Relaxed structures: Al0.125Ga0.875Sb/In0.4375Al0.5625As on AlAs0.5Sb0.5(110)

Each layer is strained to the substrate's lattice, and an alloy is one quasirandom cell.

Bulk Al0.125Ga0.875Sb, strained in its (110) plane (2 Al, 14 Ga and 16 Sb atoms), relaxed in r2SCAN+rVV10:
32
Lattice="8.3651 0 0 0 11.83 0 0 0 8.836" pbc="T T T"
Ga 4.186 0.021 1.107
Al 8.363 0.031 1.105
Sb 2.091 4.416 1.118
Sb 6.274 4.408 1.105
Ga 4.185 5.945 1.109
Ga 8.362 5.945 1.109
Sb 2.097 10.317 1.104
Sb 6.269 10.313 1.107
Sb 0 1.459 3.326
Sb 4.183 1.452 3.314
Ga 2.094 2.987 3.318
Ga 6.271 2.988 3.317
Sb 4.185 7.368 3.316
Sb 8.363 7.372 3.314
Ga 2.094 8.897 3.315
Ga 6.271 8.897 3.315
Ga 4.186 0.024 5.521
Ga 8.363 0.022 5.519
Sb 2.094 4.421 5.51
Sb 6.271 4.413 5.523
Ga 4.185 5.946 5.518
Ga 8.362 5.946 5.519
Sb 2.092 10.325 5.523
Sb 6.273 10.32 5.52
Sb 4.188 1.444 7.732
Sb 8.359 1.451 7.717
Al 2.093 2.994 7.728
Ga 6.27 2.985 7.728
Sb 0 7.366 7.732
Sb 4.183 7.362 7.729
Ga 2.094 8.895 7.73
Ga 6.271 8.895 7.73

Bulk In0.4375Al0.5625As, strained in its (110) plane (9 Al, 16 As and 7 In atoms), relaxed in r2SCAN+rVV10:
32
Lattice="8.3651 0 0 0 11.83 0 0 0 8.201" pbc="T T T"
As 2.19 4.419 0.92
As 6.273 10.243 0.923
In 4.219 0.041 0.988
In 8.328 0.042 0.99
As 6.175 4.31 1.025
Al 4.217 5.848 0.99
In 8.332 5.848 0.988
As 2.092 10.358 1.029
In 2.106 2.972 3.125
Al 6.258 2.97 3.122
As 4.184 7.197 3.081
In 2.114 8.836 3.138
In 6.254 8.834 3.134
As 4.294 1.489 3.179
As 8.254 1.514 3.169
As 0.002 7.287 3.181
As 6.273 4.443 5.127
As 2.097 10.564 5.13
Al 4.211 0.047 5.158
Al 8.332 0.058 5.16
As 2.089 4.552 5.237
Al 4.212 5.859 5.154
Al 8.333 5.862 5.158
As 6.262 10.45 5.239
As 4.182 1.601 7.064
As 8.364 1.625 7.079
Al 2.106 2.985 7.129
Al 6.258 2.977 7.13
As 8.258 7.401 7.063
In 2.112 8.836 7.119
Al 6.258 8.841 7.124
As 4.295 7.311 7.161

A superlattice of the two layers (22 Al, 32 As, 28 Ga, 14 In and 32 Sb atoms), relaxed in r2SCAN:
128
Lattice="8.3651 0 0 0 11.83 0 0 0 34.0738" pbc="T T T"
Ga 4.205 0.135 1.023
Al 8.344 0.156 0.995
Ga 4.203 6.004 0.993
Ga 8.342 6.003 1.022
Sb 6.273 4.422 1.065
Sb 2.09 4.465 1.062
Sb 6.274 10.37 1.055
Sb 2.092 10.452 1.171
Sb 4.188 7.44 3.225
Sb 8.361 7.445 3.238
Sb 4.188 1.535 3.262
Sb 8.361 1.538 3.262
Ga 2.093 3.077 3.289
Ga 6.272 3.075 3.317
Ga 2.095 8.977 3.331
Ga 6.272 8.988 3.285
Ga 4.186 0.099 5.464
Ga 8.364 0.097 5.46
Sb 2.095 4.508 5.481
Sb 6.272 4.508 5.509
Ga 0 6.036 5.458
Ga 4.185 6.041 5.456
Sb 2.094 10.398 5.529
Sb 6.274 10.396 5.495
Sb 4.188 1.527 7.673
Sb 8.359 1.534 7.664
Al 2.093 3.078 7.698
Ga 6.27 3.07 7.711
Sb 0.001 7.448 7.679
Sb 4.182 7.44 7.69
Ga 2.095 8.974 7.732
Ga 6.271 8.973 7.707
Ga 4.19 0.102 9.878
Al 8.363 0.117 9.891
Sb 2.091 4.493 9.93
Sb 6.275 4.482 9.934
Ga 4.188 6.022 9.913
Ga 8.361 6.02 9.884
Sb 2.098 10.405 9.929
Sb 6.273 10.396 9.915
Sb 0.001 1.527 12.125
Sb 4.184 1.534 12.08
Ga 2.092 3.064 12.136
Sb 4.186 7.456 12.123
Sb 8.363 7.457 12.079
Ga 2.093 8.983 12.139
Ga 6.274 8.985 12.132
Ga 6.275 3.065 12.16
Ga 0.002 0.099 14.328
Ga 4.184 0.096 14.265
Sb 2.096 4.501 14.33
Ga 0 6.023 14.266
Ga 4.183 6.035 14.328
Sb 6.27 4.5 14.37
Sb 2.099 10.386 14.364
Sb 6.27 10.393 14.354
Sb 4.182 1.534 16.45
Sb 0.001 1.579 16.496
Sb -0.001 7.437 16.468
Al 2.114 3.109 16.585
Ga 6.252 3.081 16.607
Sb 4.191 7.35 16.608
Ga 2.119 8.936 16.575
Ga 6.252 8.936 16.558
As 2.092 10.237 18.636
As 6.276 10.192 18.646
As 2.187 4.383 18.664
In 8.338 5.798 18.727
In 4.205 11.761 18.723
In 8.344 11.763 18.735
As 6.178 4.288 18.765
Al 4.206 5.772 18.787
In 2.103 2.88 20.832
Al 6.259 2.885 20.821
As 4.184 7.137 20.84
In 2.112 8.757 20.79
In 6.258 8.753 20.837
As 4.291 1.41 20.892
As 8.256 1.434 20.888
As 0.004 7.218 20.921
As 6.272 4.357 22.83
As 2.096 10.487 22.793
As 2.089 4.468 22.943
Al 4.212 5.774 22.885
Al 8.333 5.777 22.883
As 6.261 10.375 22.941
Al 4.209 11.8 22.871
Al 8.332 11.811 22.874
As -0.001 1.542 24.795
As 4.18 1.517 24.784
Al 2.105 2.903 24.836
Al 6.258 2.892 24.831
As 8.255 7.32 24.785
In 2.11 8.76 24.793
Al 6.257 8.764 24.825
As 4.294 7.237 24.874
As 2.188 4.343 26.823
As 6.271 10.164 26.827
As 6.173 4.234 26.917
Al 4.214 5.768 26.892
In 8.332 5.774 26.918
As 2.09 10.272 26.916
In 4.215 11.79 26.915
In 8.329 11.79 26.907
In 2.107 2.895 29.023
Al 6.256 2.894 29.007
As 4.181 7.111 28.979
In 6.251 8.747 29.03
In 2.115 8.752 29.031
As 4.294 1.413 29.111
As 8.253 1.445 29.081
As 0.002 7.202 29.123
As 6.271 4.359 31.006
Al 4.209 5.774 31.048
As 2.094 10.494 31.01
As 2.092 4.462 31.147
Al 8.335 5.773 31.104
As 6.268 10.378 31.118
Al 4.209 11.794 31.093
Al 8.335 11.8 31.056
As 4.182 1.495 33.035
As 8.364 1.499 33.007
Al 2.094 2.867 33.012
Al 6.269 2.862 32.972
As 4.281 7.317 32.975
As 8.262 7.319 33.02
In 2.089 8.792 33.017
Al 6.27 8.778 32.997
